Relaxed structures: F-43m ZnS(110) on Pnna SnWO4(010)

4 cells of ZnS(110) on 3 of SnWO4(010), with [001] along [100]; the film is strained by +3.6% and −1.7% in the plane and −1.2% along its normal. The learned potential PET-MAD placed the film on the substrate, for up to three pairs of terminations. DFT then relaxed up to 6 Å on each side of the interface, with the rest of the substrate held and the rest of the film rigid, and the same atoms of each slab alone.

The interface (96 O, 40 S, 24 Sn, 24 W and 40 Zn atoms), relaxed in r2SCAN+rVV10:
224
Lattice="0 5.5638 0 -14.9392 0 0 0 0 56" pbc="T T F"
Sn -11.176 3.904 7.349
Sn -6.196 3.904 7.349
Sn -1.216 3.904 7.349
O -10.563 2.086 8.198
O -5.584 2.086 8.198
O -0.604 2.086 8.198
O -14.474 4.723 8.246
O -9.495 4.723 8.246
O -4.515 4.723 8.246
O -12.62 0.748 9.331
O -7.641 0.748 9.331
O -2.661 0.748 9.331
O -12.192 3.66 9.287
O -7.212 3.66 9.287
O -2.232 3.66 9.287
W -11.24 1.724 9.863
W -6.26 1.724 9.863
W -1.28 1.724 9.863
W -13.705 4.558 9.905
W -8.725 4.558 9.905
W -3.746 4.558 9.905
O -10.125 0.427 10.441
O -5.145 0.427 10.441
O -0.165 0.427 10.441
O -14.679 3.183 10.472
O -9.7 3.183 10.472
O -4.72 3.183 10.472
O -11.961 2.248 11.533
O -6.981 2.248 11.533
O -2.001 2.248 11.533
O -12.951 5.019 11.596
O -7.972 5.019 11.596
O -2.992 5.019 11.596
Sn -13.553 1.391 12.764
Sn -8.573 1.391 12.764
Sn -3.593 1.391 12.764
Sn -11.346 4.173 12.764
Sn -6.366 4.173 12.764
Sn -1.387 4.173 12.764
O -11.957 0.553 13.98
O -6.977 0.553 13.98
O -1.998 0.553 13.98
O -12.942 3.335 13.98
O -7.962 3.335 13.98
O -2.982 3.335 13.98
O -9.958 2.081 15.123
O -4.978 2.081 15.123
O 0.001 2.081 15.123
O -9.961 4.863 15.123
O -4.981 4.863 15.123
O -0.001 4.863 15.123
W -11.204 0.894 15.681
W -6.225 0.894 15.681
W -1.245 0.894 15.681
W -13.694 3.675 15.681
W -8.714 3.675 15.681
W -3.735 3.675 15.681
O -12.451 2.081 16.238
O -7.471 2.081 16.238
O -2.491 2.081 16.238
O -12.448 4.863 16.238
O -7.468 4.863 16.238
O -2.488 4.863 16.238
O -10.452 0.553 17.381
O -5.472 0.553 17.381
O -0.492 0.553 17.381
O -14.447 3.335 17.381
O -9.467 3.335 17.381
O -4.487 3.335 17.381
Sn -13.836 1.391 18.598
Sn -8.856 1.391 18.598
Sn -3.877 1.391 18.598
Sn -11.063 4.173 18.598
Sn -6.083 4.173 18.598
Sn -1.103 4.173 18.598
O -10.452 2.229 19.814
O -5.472 2.229 19.814
O -0.492 2.229 19.814
O -14.447 5.011 19.814
O -9.467 5.011 19.814
O -4.487 5.011 19.814
O -12.451 0.701 20.957
O -7.471 0.701 20.957
O -2.491 0.701 20.957
O -12.448 3.483 20.957
O -7.468 3.483 20.957
O -2.488 3.483 20.957
W -11.204 1.888 21.514
W -6.225 1.888 21.514
W -1.245 1.888 21.514
W -13.694 4.67 21.514
W -8.714 4.67 21.514
W -3.735 4.67 21.514
O -9.958 0.701 22.072
O -4.978 0.701 22.072
O 0.001 0.701 22.072
O -9.961 3.483 22.072
O -4.981 3.483 22.072
O -0.001 3.483 22.072
O -11.957 2.229 23.215
O -6.977 2.229 23.215
O -1.998 2.229 23.215
O -12.942 5.011 23.215
O -7.962 5.011 23.215
O -2.982 5.011 23.215
Sn -13.553 1.391 24.431
Sn -8.573 1.391 24.431
Sn -3.593 1.391 24.431
Sn -11.346 4.173 24.431
Sn -6.366 4.173 24.431
Sn -1.387 4.173 24.431
O -7.033 0.533 25.65
O -1.991 0.533 25.577
O -2.992 3.321 25.616
O -11.988 0.527 25.716
O -12.883 3.284 25.693
O -7.974 3.32 25.664
O -5.248 2.365 26.692
O -0.22 2.382 26.671
O -14.749 5.156 26.724
O -4.851 5.156 26.749
O -10.154 2.226 26.799
O -9.861 5.029 26.815
W -6.207 1.01 27.305
W -1.24 1.041 27.277
W -13.681 3.838 27.317
W -8.672 3.775 27.337
W -3.69 3.857 27.286
W -11.212 0.925 27.38
O -2.737 1.975 27.848
O -2.338 4.85 27.844
O -7.692 1.988 27.936
O -7.374 4.822 27.928
O -12.634 1.926 28.027
O -12.301 4.778 27.969
O -0.52 0.853 28.918
O -14.426 3.448 28.928
O -4.411 3.463 28.903
O -5.496 0.869 28.997
O -9.509 3.392 28.993
O -10.436 0.662 29.13
Sn -3.796 1.747 29.874
Sn -13.775 1.769 29.926
Sn -8.586 1.736 29.983
Zn -10.447 4.629 30.322
S -12.298 3.83 31.395
S -1.002 3.982 31.564
S -8.562 4.018 31.677
S -4.754 3.955 31.722
Zn -14.045 5.247 31.867
Zn -2.854 5.167 32.047
Zn -6.656 5.128 32.054
S -10.35 1.182 33.347
S -14.037 1.271 33.541
S -6.649 1.296 33.53
Zn -12.081 2.651 33.453
Zn -0.956 2.684 33.485
S -2.846 1.28 33.588
Zn -4.747 2.628 33.616
Zn -8.642 2.651 33.581
Zn -10.359 5.521 35.305
S -12.188 4.039 35.354
S -0.981 4.043 35.397
S -8.493 4.068 35.415
S -4.741 4.071 35.432
Zn -14.04 5.437 35.418
Zn -6.633 5.448 35.421
Zn -2.842 5.425 35.451
S -14.07 1.275 37.275
S -10.335 1.275 37.275
S -6.601 1.275 37.275
S -2.866 1.275 37.275
Zn -12.203 2.672 37.275
Zn -8.468 2.672 37.275
Zn -4.733 2.672 37.275
Zn -0.998 2.672 37.275
S -12.203 4.057 39.152
S -8.468 4.057 39.152
S -4.733 4.057 39.152
S -0.998 4.057 39.152
Zn -14.07 5.454 39.152
Zn -10.335 5.454 39.152
Zn -6.601 5.454 39.152
Zn -2.866 5.454 39.152
S -14.07 1.275 41.029
S -10.335 1.275 41.029
S -6.601 1.275 41.029
S -2.866 1.275 41.029
Zn -12.203 2.672 41.029
Zn -8.468 2.672 41.029
Zn -4.733 2.672 41.029
Zn -0.998 2.672 41.029
S -12.203 4.057 42.905
S -8.468 4.057 42.905
S -4.733 4.057 42.905
S -0.998 4.057 42.905
Zn -14.07 5.454 42.905
Zn -10.335 5.454 42.905
Zn -6.601 5.454 42.905
Zn -2.866 5.454 42.905
S -14.069 1.26 44.799
S -10.334 1.26 44.799
S -6.599 1.26 44.799
S -2.865 1.26 44.799
Zn -12.202 2.663 44.753
Zn -8.467 2.663 44.753
Zn -4.732 2.663 44.753
Zn -0.997 2.663 44.753
S -12.202 4.058 46.641
S -8.467 4.058 46.641
S -4.732 4.058 46.641
S -0.997 4.058 46.641
Zn -14.068 5.457 46.739
Zn -10.334 5.457 46.739
Zn -6.599 5.457 46.739
Zn -2.864 5.457 46.739
Zn -12.205 2.29 48.066
Zn -8.47 2.29 48.066
Zn -4.735 2.29 48.066
Zn -1.001 2.29 48.066
S -14.071 1.198 48.64
S -10.337 1.198 48.64
S -6.602 1.198 48.64
S -2.867 1.198 48.64

The strained slab of F-43m ZnS(110) alone (40 S and 40 Zn atoms), relaxed in r2SCAN+rVV10:
80
Lattice="0 5.5638 0 -14.9392 0 0 0 0 30.24" pbc="T T F"
S -12.206 4.014 6.569
S -8.472 4.014 6.569
S -4.737 4.014 6.57
S -1.002 4.013 6.57
Zn -14.075 5.106 7.14
Zn -10.339 5.107 7.141
Zn -6.605 5.107 7.142
Zn -2.87 5.107 7.141
Zn -12.202 2.707 8.471
Zn -8.466 2.708 8.47
Zn -4.732 2.708 8.472
Zn -0.997 2.708 8.471
S -14.071 1.309 8.571
S -10.335 1.311 8.571
S -6.601 1.311 8.572
S -2.865 1.31 8.571
S -12.202 4.073 10.413
S -8.467 4.074 10.413
S -4.731 4.075 10.414
S -0.998 4.074 10.413
Zn -14.067 5.476 10.455
Zn -10.333 5.476 10.456
Zn -6.598 5.476 10.456
Zn -2.863 5.477 10.456
S -14.068 1.311 12.306
S -10.333 1.311 12.306
S -6.599 1.311 12.306
S -2.864 1.311 12.306
Zn -12.201 2.708 12.306
Zn -8.466 2.708 12.306
Zn -4.731 2.708 12.306
Zn -0.996 2.708 12.306
S -12.201 4.093 14.183
S -8.466 4.093 14.183
S -4.731 4.093 14.183
S -0.996 4.093 14.183
Zn -14.068 5.49 14.183
Zn -10.333 5.49 14.183
Zn -6.599 5.49 14.183
Zn -2.864 5.49 14.183
S -14.068 1.311 16.059
S -10.333 1.311 16.059
S -6.599 1.311 16.059
S -2.864 1.311 16.059
Zn -12.201 2.708 16.059
Zn -8.466 2.708 16.059
Zn -4.731 2.708 16.059
Zn -0.996 2.708 16.059
S -12.201 4.093 17.936
S -8.466 4.093 17.936
S -4.731 4.093 17.936
S -0.996 4.093 17.936
Zn -14.068 5.49 17.936
Zn -10.333 5.49 17.936
Zn -6.599 5.49 17.936
Zn -2.864 5.49 17.936
S -14.067 1.295 19.83
S -10.332 1.295 19.83
S -6.597 1.295 19.83
S -2.863 1.295 19.83
Zn -12.2 2.699 19.783
Zn -8.465 2.699 19.783
Zn -4.73 2.699 19.783
Zn -0.995 2.699 19.783
S -12.2 4.093 21.672
S -8.465 4.093 21.672
S -4.73 4.093 21.672
S -0.995 4.093 21.672
Zn -14.066 5.492 21.77
Zn -10.332 5.492 21.77
Zn -6.597 5.492 21.77
Zn -2.862 5.492 21.77
Zn -12.203 2.326 23.097
Zn -8.468 2.326 23.097
Zn -4.733 2.326 23.097
Zn -0.998 2.326 23.097
S -14.069 1.233 23.671
S -10.335 1.233 23.671
S -6.6 1.233 23.671
S -2.865 1.233 23.671
